Relaxed structures: BeAg2GeS4

In BeAg2GeS4, one Ge atom in 4 was replaced by In or Bi. All runs used one cell of 32 atoms, in which the atoms and the lattice relaxed.

In substituting for Ge in BeAg2GeS4 (I-4), 1 in 4, relaxed in r2SCAN:
{"group": "I-4", "cell": {"a": 8.024, "c": 19.965}, "sites": [["Ag", "4e", 0, 0, 0.2586], ["Ag", "4f", 0, 0.5, 0.0014], ["Ag", "8g", 0.2491, 0.2494, 0.3742], ["Be", "8g", 0.2374, 0.7505, 0.8731], ["Ge", "2a", 0, 0, 0], ["Ge", "2c", 0, 0.5, 0.25], ["Ge", "2d", 0, 0.5, 0.75], ["In", "2b", 0, 0, 0.5], ["S", "8g", 0.0253, 0.7339, 0.8105], ["S", "8g", 0.0305, 0.2242, 0.0661], ["S", "8g", 0.0341, 0.2455, 0.5717], ["S", "8g", 0.0364, 0.7212, 0.317]]}

In substituting for Ge in BeAg2GeS4 (I-4), 1 in 4, relaxed in PBEsol:
{"group": "I-4", "cell": {"a": 7.878, "c": 20.122}, "sites": [["Ag", "4e", 0, 0, 0.2575], ["Ag", "4f", 0, 0.5, 0.0014], ["Ag", "8g", 0.2491, 0.2503, 0.3741], ["Be", "8g", 0.2382, 0.7507, 0.8733], ["Ge", "2a", 0, 0, 0], ["Ge", "2c", 0, 0.5, 0.25], ["Ge", "2d", 0, 0.5, 0.75], ["In", "2b", 0, 0, 0.5], ["S", "8g", 0.0236, 0.7378, 0.8113], ["S", "8g", 0.0287, 0.229, 0.0663], ["S", "8g", 0.0317, 0.2486, 0.5717], ["S", "8g", 0.0338, 0.7259, 0.3175]]}

Bi substituting for Ge in BeAg2GeS4 (I-4), 1 in 4, spin-polarized, relaxed in r2SCAN:
{"group": "I-4", "cell": {"a": 8.041, "c": 20.206}, "sites": [["Ag", "4e", 0, 0, 0.2592], ["Ag", "4f", 0, 0.5, 0.0031], ["Ag", "8g", 0.245, 0.2547, 0.3729], ["Be", "8g", 0.2336, 0.7553, 0.8707], ["Bi", "2b", 0, 0, 0.5], ["Ge", "2a", 0, 0, 0], ["Ge", "2c", 0, 0.5, 0.25], ["Ge", "2d", 0, 0.5, 0.75], ["S", "8g", 0.022, 0.7342, 0.8096], ["S", "8g", 0.032, 0.2232, 0.0658], ["S", "8g", 0.0334, 0.2576, 0.5763], ["S", "8g", 0.0394, 0.7202, 0.3161]]}

Bi substituting for Ge in BeAg2GeS4 (I-4), 1 in 4, spin-polarized, relaxed in PBEsol:
{"group": "I-4", "cell": {"a": 7.887, "c": 20.367}, "sites": [["Ag", "4e", 0, 0, 0.2589], ["Ag", "4f", 0, 0.5, 0.0033], ["Ag", "8g", 0.2447, 0.2517, 0.3731], ["Be", "8g", 0.2336, 0.7567, 0.8709], ["Bi", "2b", 0, 0, 0.5], ["Ge", "2a", 0, 0, 0], ["Ge", "2c", 0, 0.5, 0.25], ["Ge", "2d", 0, 0.5, 0.75], ["S", "8g", 0.0194, 0.7389, 0.8101], ["S", "8g", 0.0283, 0.2279, 0.0664], ["S", "8g", 0.0331, 0.2624, 0.5761], ["S", "8g", 0.0373, 0.7243, 0.3169]]}

Bi substituting for Ge in BeAg2GeS4 (I-4), 1 in 4, spin-polarized, relaxed in HSE06:
{"group": "I-4", "cell": {"a": 8.053, "c": 20.26}, "sites": [["Ag", "4e", 0, 0, 0.2581], ["Ag", "4f", 0, 0.5, 0.0021], ["Ag", "8g", 0.2439, 0.7464, 0.1275], ["Be", "8g", 0.2352, 0.7551, 0.8709], ["Bi", "2b", 0, 0, 0.5], ["Ge", "2a", 0, 0, 0], ["Ge", "2c", 0, 0.5, 0.25], ["Ge", "2d", 0, 0.5, 0.75], ["S", "8g", 0.0242, 0.7322, 0.81], ["S", "8g", 0.0332, 0.2225, 0.0655], ["S", "8g", 0.0337, 0.2544, 0.576], ["S", "8g", 0.0394, 0.7195, 0.3159]]}
